Relaxed structures from a DFT study of Sn on Ge's site at the 30° Shockley partial in Ge (Fd-3m)

They can include metastable forms and reference structures, such as a clean host or a free molecule. Learned potentials proposed many of the starting structures, and made any amorphous part.

The defect in the dipole's cell (Ge575Sn, charge -2), relaxed in r2SCAN:
576
Lattice="21.4749 -19.7064 0.976 20.3655 19.7064 -0.8394 0 0 16.0607" pbc="T T T"
Ge 12.504 6.937 -0.279
Ge 12.516 9.419 -0.332
Ge 28.77 10.257 -0.279
Ge 17.225 6.142 -0.155
Ge 26.493 6.964 -0.191
Ge 26.472 9.413 -0.197
Ge 14.857 10.229 -0.203
Ge 14.888 12.696 -0.179
Ge 17.281 3.684 -0.085
Ge 24.244 3.686 -0.08
Ge 24.188 6.139 -0.135
Ge 19.546 6.958 -0.128
Ge 19.528 9.416 -0.141
Ge 21.847 10.234 -0.139
Ge 21.856 12.692 -0.109
Ge 17.226 13.516 -0.114
Ge 24.17 13.514 -0.14
Ge 24.209 15.971 -0.07
Ge 21.943 2.859 -0.05
Ge 17.292 15.977 -0.031
Ge 19.63 16.808 -0.01
Ge 19.744 -0.418 0.088
Ge 15.199 0.404 0.081
Ge 22.042 0.404 0.063
Ge 12.935 -0.431 0.167
Ge 12.97 -2.9 0.295
Ge 26.881 -2.868 0.261
Ge 29.327 -6.954 0.421
Ge 10.747 -6.3 0.462
Ge 31.664 -6.096 0.534
Ge 10.741 -3.894 0.463
Ge 31.664 -3.603 0.464
Ge 8.41 -7.02 0.585
Ge 6.144 -2.894 0.705
Ge 34.038 -2.842 0.892
Ge 6.203 -0.411 0.878
Ge 3.947 0.427 0.976
Ge 41.314 -0.428 1.118
Ge 39.036 0.416 1.182
Ge 4.229 2.885 1.191
Ge 34.269 -0.389 1.34
Ge 6.596 3.685 1.27
Ge 6.646 6.151 1.364
Ge 34.563 3.769 1.491
Ge 34.583 6.209 1.538
Ge 8.995 6.938 1.581
Ge 11.347 10.267 1.648
Ge 32.257 3.006 1.717
Ge 29.948 7.032 1.682
Ge 29.938 9.466 1.703
Ge 9.601 -0.651 1.799
Ge 11.437 2.807 1.759
Ge 13.755 3.667 1.845
Ge 13.712 6.133 1.754
Ge 27.663 6.159 1.805
Ge 16.041 6.954 1.838
Ge 16.033 9.417 1.817
Ge 25.314 10.229 1.821
Ge 25.315 12.678 1.847
Ge 18.46 2.861 1.945
Ge 25.415 2.867 1.928
Ge 20.77 3.68 1.948
Ge 27.707 3.705 1.859
Ge 20.713 6.136 1.888
Ge 23.025 6.956 1.875
Ge 23.003 9.41 1.864
Ge 18.361 10.235 1.865
Ge 18.38 12.696 1.895
Ge 20.705 13.517 1.91
Ge 30.086 -0.396 2.013
Ge 25.532 0.41 2.024
Ge 20.761 15.975 1.988
Ge 23.081 16.807 1.964
Ge 16.285 -0.42 2.142
Ge 23.238 -0.42 2.064
Ge 11.75 0.383 2.149
Ge 18.584 0.407 2.095
Ge 18.766 -16.817 2.189
Ge 21.086 -15.986 2.165
Ge 21.138 -13.528 2.244
Ge 21.065 -3.692 2.207
Ge 16.42 -2.876 2.229
Ge 23.375 -2.874 2.21
Ge 16.524 -12.686 2.305
Ge 23.464 -12.71 2.26
Ge 16.524 -10.237 2.332
Ge 23.48 -10.249 2.29
Ge 18.835 -9.42 2.29
Ge 25.808 -9.435 2.339
Ge 18.812 -6.966 2.279
Ge 25.798 -6.97 2.318
Ge 21.124 -6.148 2.266
Ge 14.128 -3.711 2.299
Ge 28.081 -3.681 2.31
Ge 32.239 0.645 2.343
Ge 14.172 -6.163 2.352
Ge 28.127 -6.147 2.401
Ge 9.583 -3.007 2.438
Ge 30.4 -2.821 2.399
Ge 30.493 -10.283 2.509
Ge 11.894 -9.454 2.458
Ge 11.881 -7.017 2.483
Ge 32.845 -6.955 2.576
Ge 7.255 -6.215 2.613
Ge 7.279 -3.777 2.658
Ge 35.194 -6.166 2.789
Ge 7.575 0.376 2.801
Ge 35.244 -3.698 2.88
Ge 37.613 -2.897 2.959
Ge 2.841 -0.428 2.981
Ge 0.56 0.415 3.042
Ge 37.9 -0.438 3.171
Ge 35.642 0.401 3.264
Ge 7.799 2.826 3.258
Ge 35.697 2.885 3.444
Ge 10.175 6.076 3.624
Ge 33.427 7.014 3.567
Ge 10.169 3.581 3.694
Ge 31.097 3.888 3.692
Ge 31.09 6.296 3.692
Ge 12.51 6.935 3.735
Ge 12.517 9.419 3.684
Ge 28.783 10.248 3.739
Ge 26.501 6.972 3.822
Ge 26.476 9.422 3.818
Ge 14.854 10.238 3.811
Ge 14.877 12.711 3.836
Ge 14.951 2.853 3.897
Ge 28.868 2.892 3.86
Ge 17.273 3.676 3.934
Ge 24.25 3.685 3.934
Ge 17.219 6.135 3.862
Ge 24.197 6.141 3.879
Ge 19.541 6.955 3.888
Ge 19.527 9.414 3.873
Ge 21.847 10.235 3.875
Ge 21.864 12.693 3.904
Ge 17.217 13.518 3.906
Ge 24.181 13.515 3.873
Ge 24.231 15.974 3.94
Ge 28.903 0.422 3.992
Ge 21.949 2.862 3.964
Ge 17.275 15.979 3.991
Ge 19.612 16.807 4.01
Ge 19.787 -0.416 4.093
Ge 26.637 -0.415 4.074
Ge 15.072 0.401 4.131
Ge 22.082 0.407 4.068
Ge 22.219 -16.819 4.163
Ge 17.633 -15.981 4.221
Ge 24.556 -15.99 4.185
Ge 17.592 -3.696 4.235
Ge 24.557 -3.696 4.239
Ge 19.893 -2.871 4.204
Ge 12.765 -0.458 4.246
Ge 17.669 -13.524 4.291
Ge 24.618 -13.529 4.269
Ge 19.984 -12.703 4.262
Ge 26.957 -12.717 4.338
Ge 19.992 -10.245 4.293
Ge 22.312 -9.428 4.295
Ge 15.344 -6.972 4.345
Ge 22.292 -6.97 4.282
Ge 24.614 -6.155 4.31
Ge 17.649 -6.15 4.289
Ge 12.972 -2.903 4.319
Ge 26.871 -2.864 4.279
Ge 13.067 -10.262 4.432
Ge 26.986 -10.248 4.36
Ge 15.366 -9.422 4.35
Ge 29.336 -6.95 4.435
Ge 29.324 -9.433 4.488
Ge 10.699 -6.169 4.488
Ge 31.674 -6.093 4.543
Ge 10.684 -3.707 4.497
Ge 31.69 -3.6 4.469
Ge 8.405 -7.014 4.605
Ge 6.188 -2.923 4.71
Ge 6.406 -0.459 4.824
Ge 34.08 -2.859 4.89
Ge 4.106 0.408 4.941
Ge 32.312 0.637 4.918
Ge 34.456 -0.423 5.246
Ge 41.235 -0.427 5.169
Ge 38.95 0.413 5.24
Ge 4.253 2.877 5.195
Ge 6.611 3.677 5.266
Ge 6.657 6.147 5.368
Ge 34.585 3.777 5.474
Ge 34.59 6.214 5.547
Ge 32.29 2.99 5.596
Ge 9.002 6.938 5.591
Ge 29.948 7.025 5.736
Ge 29.94 9.46 5.738
Ge 11.346 10.27 5.663
Ge 11.405 2.791 5.79
Ge 13.701 6.121 5.775
Ge 27.658 6.161 5.824
Ge 16.03 9.413 5.827
Ge 25.311 10.226 5.838
Ge 30.262 -0.369 5.914
Ge 25.411 2.868 5.949
Ge 13.736 3.65 5.867
Ge 27.701 3.708 5.865
Ge 20.715 6.137 5.901
Ge 16.033 6.948 5.852
Ge 23.026 6.955 5.887
Ge 23.002 9.409 5.878
Ge 18.36 10.231 5.878
Ge 18.384 12.692 5.905
Ge 25.309 12.674 5.869
Ge 20.71 13.516 5.92
Ge 18.465 2.862 5.958
Ge 20.774 3.681 5.961
Ge 20.768 15.975 5.993
Ge 23.092 16.809 5.968
Ge 16.32 -0.422 6.106
Ge 23.218 -0.419 6.105
Ge 18.609 0.408 6.078
Ge 25.506 0.412 6.076
Ge 18.753 -16.819 6.211
Ge 21.076 -15.986 6.187
Ge 21.062 -3.692 6.224
Ge 16.424 -2.878 6.236
Ge 23.371 -2.874 6.227
Ge 21.132 -13.527 6.262
Ge 16.53 -12.683 6.314
Ge 23.458 -12.704 6.277
Ge 16.526 -10.234 6.346
Ge 23.481 -10.243 6.305
Ge 18.836 -9.419 6.307
Ge 18.81 -6.965 6.299
Ge 25.807 -6.961 6.332
Ge 21.123 -6.148 6.284
Ge 14.134 -3.715 6.32
Ge 28.104 -3.661 6.319
Ge 11.578 0.36 6.274
Ge 11.895 -9.461 6.444
Ge 25.811 -9.428 6.356
Ge 11.886 -7.025 6.445
Ge 14.178 -6.168 6.359
Ge 28.139 -6.133 6.411
Ge 30.436 -2.801 6.397
Ge 30.495 -10.283 6.523
Ge 32.84 -6.951 6.595
Ge 7.246 -6.217 6.636
Ge 9.549 -2.995 6.588
Ge 7.255 -3.782 6.708
Ge 35.186 -6.162 6.814
Ge 35.234 -3.692 6.913
Ge 2.907 -0.424 6.932
Ge 7.39 0.413 6.928
Ge 37.594 -2.889 6.986
Ge 0.623 0.416 7.003
Ge 37.759 -0.42 7.232
Ge 9.53 -0.644 7.265
Ge 35.462 0.447 7.339
Ge 7.762 2.847 7.292
Ge 35.657 2.914 7.468
Ge 10.166 6.081 7.643
Ge 33.43 7.015 7.579
Ge 10.15 3.588 7.718
Ge 31.151 3.715 7.68
Ge 31.134 6.174 7.691
Ge 12.516 9.421 7.698
Ge 28.768 10.26 7.749
Ge 12.503 6.938 7.751
Ge 26.493 6.963 7.84
Ge 26.472 9.413 7.834
Ge 14.857 10.23 7.823
Ge 14.887 12.698 7.842
Ge 29.058 0.447 7.934
Ge 14.966 2.853 7.908
Ge 28.866 2.895 7.865
Ge 17.28 3.685 7.946
Ge 17.225 6.143 7.876
Ge 24.188 6.14 7.896
Ge 19.546 6.958 7.903
Ge 19.527 9.417 7.89
Ge 21.846 10.235 7.892
Ge 21.855 12.693 7.922
Ge 17.224 13.517 7.914
Ge 24.169 13.515 7.891
Ge 26.753 -0.411 8.049
Ge 21.943 2.859 7.981
Ge 24.245 3.686 7.951
Ge 17.29 15.978 7.996
Ge 24.208 15.972 7.961
Ge 19.629 16.809 8.017
Ge 19.741 -0.418 8.118
Ge 15.198 0.404 8.113
Ge 22.038 0.404 8.092
Ge 22.232 -16.818 8.17
Ge 17.614 -15.983 8.24
Ge 24.568 -15.991 8.189
Ge 19.886 -2.872 8.221
Ge 12.934 -0.43 8.199
Ge 17.66 -13.524 8.309
Ge 24.625 -13.53 8.276
Ge 19.978 -12.704 8.279
Ge 26.964 -12.725 8.347
Ge 19.993 -10.246 8.308
Ge 22.313 -9.427 8.311
Ge 22.299 -6.967 8.296
Ge 17.638 -6.149 8.306
Ge 24.621 -6.149 8.323
Ge 17.584 -3.694 8.252
Ge 24.565 -3.689 8.25
Ge 12.97 -2.9 8.326
Ge 26.886 -2.863 8.288
Ge 26.987 -10.252 8.373
Ge 13.05 -10.245 8.447
Ge 15.36 -9.428 8.366
Ge 15.333 -6.978 8.363
Ge 29.324 -9.433 8.502
Ge 29.331 -6.949 8.451
Ge 10.747 -6.299 8.493
Ge 10.741 -3.893 8.494
Ge 31.674 -3.595 8.49
Ge 8.409 -7.017 8.615
Ge 31.667 -6.09 8.562
Ge 6.143 -2.893 8.737
Ge 34.048 -2.845 8.921
Ge 6.202 -0.41 8.909
Ge 3.946 0.427 9.007
Ge 41.31 -0.427 9.135
Ge 39.03 0.417 9.19
Ge 4.229 2.885 9.221
Ge 34.287 -0.393 9.348
Ge 6.596 3.685 9.3
Ge 6.646 6.151 9.394
Ge 34.562 3.769 9.519
Ge 34.583 6.209 9.568
Ge 8.995 6.938 9.611
Ge 32.255 3.009 9.729
Ge 29.952 7.024 9.696
Ge 29.94 9.459 9.724
Ge 11.346 10.269 9.678
Ge 9.6 -0.651 9.831
Ge 11.436 2.808 9.79
Ge 13.711 6.133 9.785
Ge 27.666 6.154 9.834
Ge 16.032 9.42 9.846
Ge 13.754 3.668 9.876
Ge 27.714 3.699 9.889
Ge 20.713 6.136 9.919
Ge 16.04 6.957 9.867
Ge 23.025 6.955 9.906
Ge 23.003 9.41 9.894
Ge 18.36 10.237 9.895
Ge 25.314 10.229 9.852
Ge 18.378 12.698 9.924
Ge 25.315 12.678 9.877
Ge 20.703 13.518 9.94
Ge 30.088 -0.396 10.018
Ge 25.54 0.409 10.038
Ge 18.46 2.861 9.976
Ge 25.419 2.866 9.956
Ge 20.771 3.68 9.978
Ge 20.758 15.977 10.017
Ge 23.079 16.808 9.994
Ge 23.243 -0.42 10.086
Ge 18.585 0.407 10.127
Ge 18.763 -16.817 10.218
Ge 21.084 -15.987 10.195
Ge 21.066 -3.692 10.236
Ge 23.376 -2.874 10.238
Ge 16.286 -0.42 10.172
Ge 11.75 0.384 10.181
Ge 21.137 -13.528 10.273
Ge 16.524 -12.686 10.335
Ge 23.463 -12.71 10.289
Ge 23.48 -10.248 10.319
Ge 18.835 -9.42 10.32
Ge 18.812 -6.966 10.309
Ge 25.8 -6.97 10.348
Ge 21.125 -6.148 10.295
Ge 14.128 -3.711 10.329
Ge 28.085 -3.678 10.338
Ge 16.42 -2.876 10.259
Ge 32.25 0.639 10.282
Ge 16.524 -10.237 10.362
Ge 25.809 -9.434 10.369
Ge 14.173 -6.164 10.381
Ge 28.128 -6.145 10.431
Ge 30.404 -2.818 10.423
Ge 30.493 -10.283 10.538
Ge 11.895 -9.456 10.486
Ge 11.882 -7.019 10.512
Ge 9.583 -3.008 10.469
Ge 32.844 -6.952 10.606
Ge 7.255 -6.215 10.644
Ge 7.279 -3.777 10.689
Ge 35.198 -6.176 10.815
Ge 7.574 0.377 10.832
Ge 35.256 -3.714 10.902
Ge 37.618 -2.895 10.989
Ge 2.834 -0.427 11.009
Ge 0.55 0.415 11.068
Ge 37.918 -0.436 11.186
Ge 35.664 0.401 11.272
Ge 7.798 2.826 11.288
Ge 35.689 2.886 11.479
Ge 33.428 7.015 11.596
Ge 10.168 3.581 11.725
Ge 31.097 3.897 11.712
Ge 10.174 6.076 11.654
Ge 31.086 6.302 11.711
Ge 12.517 9.42 11.714
Ge 12.509 6.936 11.765
Ge 26.478 9.42 11.847
Ge 14.854 10.238 11.842
Ge 28.787 10.242 11.765
Ge 14.951 2.853 11.927
Ge 28.873 2.884 11.894
Ge 17.218 6.137 11.892
Ge 24.2 6.139 11.909
Ge 19.54 6.955 11.919
Ge 26.505 6.969 11.851
Ge 19.527 9.415 11.904
Ge 21.846 10.235 11.906
Ge 14.878 12.709 11.868
Ge 21.862 12.694 11.934
Ge 17.217 13.519 11.937
Ge 24.18 13.516 11.903
Ge 28.894 0.408 12.013
Ge 21.951 2.861 11.993
Ge 17.273 3.677 11.964
Ge 24.253 3.683 11.962
Ge 17.275 15.98 12.024
Ge 24.229 15.974 11.97
Ge 19.611 16.808 12.041
Ge 19.793 -0.415 12.121
Ge 26.627 -0.418 12.093
Ge 22.09 0.406 12.095
Ge 22.216 -16.82 12.193
Ge 24.554 -15.991 12.215
Ge 19.895 -2.87 12.234
Ge 15.072 0.401 12.161
Ge 17.628 -15.982 12.252
Ge 17.669 -13.523 12.322
Ge 24.617 -13.53 12.299
Ge 19.984 -12.703 12.291
Ge 19.992 -10.245 12.322
Ge 22.311 -9.429 12.325
Ge 22.291 -6.971 12.312
Ge 24.612 -6.158 12.339
Ge 17.65 -6.149 12.319
Ge 17.593 -3.696 12.265
Ge 24.555 -3.699 12.268
Ge 12.972 -2.903 12.349
Ge 26.869 -2.868 12.307
Ge 12.766 -0.458 12.276
Ge 26.957 -12.718 12.367
Ge 26.985 -10.249 12.39
Ge 15.367 -9.42 12.38
Ge 15.345 -6.971 12.375
Ge 13.067 -10.262 12.461
Ge 29.325 -9.434 12.518
Ge 29.336 -6.95 12.465
Ge 10.699 -6.171 12.518
Ge 10.684 -3.709 12.527
Ge 31.693 -3.591 12.5
Ge 8.406 -7.019 12.633
Ge 31.675 -6.088 12.574
Ge 6.186 -2.923 12.741
Ge 34.107 -2.899 12.923
Ge 6.401 -0.459 12.854
Ge 4.1 0.408 12.971
Sn 32.326 0.603 12.993
Ge 41.231 -0.426 13.201
Ge 4.251 2.876 13.225
Ge 34.614 -0.502 13.286
Ge 38.945 0.412 13.273
Ge 6.61 3.676 13.296
Ge 6.656 6.146 13.399
Ge 34.596 3.807 13.512
Ge 34.604 6.237 13.58
Ge 9.001 6.937 13.621
Ge 32.285 3.104 13.664
Ge 11.345 10.269 13.693
Ge 11.405 2.791 13.82
Ge 13.701 6.121 13.805
Ge 29.95 7.022 13.766
Ge 29.941 9.458 13.768
Ge 13.736 3.65 13.897
Ge 27.702 3.706 13.894
Ge 20.716 6.136 13.93
Ge 27.66 6.159 13.855
Ge 16.033 6.948 13.884
Ge 23.028 6.954 13.916
Ge 16.03 9.414 13.859
Ge 23.002 9.408 13.907
Ge 18.36 10.231 13.909
Ge 25.312 10.225 13.867
Ge 18.384 12.693 13.936
Ge 25.309 12.674 13.898
Ge 30.143 -0.431 13.999
Ge 18.466 2.862 13.988
Ge 25.412 2.867 13.979
Ge 20.775 3.681 13.991
Ge 20.709 13.517 13.951
Ge 20.768 15.976 14.025
Ge 23.091 16.809 13.999
Ge 16.323 -0.422 14.136
Ge 23.222 -0.419 14.136
Ge 18.613 0.408 14.108
Ge 25.511 0.411 14.107
Ge 18.75 -16.82 14.241
Ge 21.074 -15.988 14.217
Ge 21.13 -13.529 14.292
Ge 16.54 -12.669 14.345
Ge 23.455 -12.708 14.308
Ge 23.476 -10.249 14.336
Ge 18.841 -9.413 14.337
Ge 18.813 -6.961 14.329
Ge 21.125 -6.146 14.314
Ge 21.064 -3.691 14.254
Ge 16.425 -2.877 14.266
Ge 23.373 -2.873 14.257
Ge 11.578 0.36 14.304
Ge 16.532 -10.224 14.377
Ge 25.805 -9.437 14.386
Ge 25.796 -6.974 14.362
Ge 14.178 -6.167 14.39
Ge 28.125 -6.154 14.442
Ge 14.135 -3.715 14.35
Ge 28.082 -3.691 14.351
Ge 30.405 -2.846 14.435
Ge 11.896 -9.461 14.474
Ge 11.886 -7.025 14.475
Ge 30.494 -10.284 14.553
Ge 32.839 -6.952 14.626
Ge 9.549 -2.996 14.618
Ge 7.247 -6.221 14.665
Ge 7.255 -3.785 14.737
Ge 35.189 -6.174 14.854
Ge 35.24 -3.708 14.959
Ge 37.596 -2.889 15.021
Ge 2.902 -0.424 14.964
Ge 0.617 0.416 15.037
Ge 7.389 0.413 14.957
Ge 9.529 -0.645 15.293
Ge 37.779 -0.421 15.286
Ge 7.762 2.847 15.322
Ge 35.487 0.443 15.399
Ge 35.658 2.915 15.499
Ge 33.43 7.02 15.613
Ge 10.15 3.588 15.748
Ge 31.138 3.744 15.746
Ge 10.166 6.08 15.674
Ge 31.127 6.195 15.742
Ge 14.966 2.852 15.937
Ge 28.861 2.898 15.9
Ge 29.026 0.448 16.005
Ge 26.733 -0.414 16.101
Ge 22.231 -16.819 16.201
Ge 24.568 -15.992 16.219
Ge 17.615 -15.984 16.272
Ge 17.661 -13.524 16.34
Ge 24.624 -13.532 16.307
Ge 19.979 -12.705 16.311
Ge 19.993 -10.246 16.339
Ge 22.312 -9.428 16.342
Ge 22.296 -6.968 16.327
Ge 17.639 -6.148 16.337
Ge 17.585 -3.693 16.283
Ge 24.561 -3.692 16.283
Ge 19.887 -2.872 16.251
Ge 26.964 -12.727 16.377
Ge 26.985 -10.255 16.403
Ge 15.361 -9.425 16.398
Ge 15.334 -6.976 16.394
Ge 24.618 -6.152 16.354
Ge 13.05 -10.241 16.479
Ge 29.323 -9.437 16.533
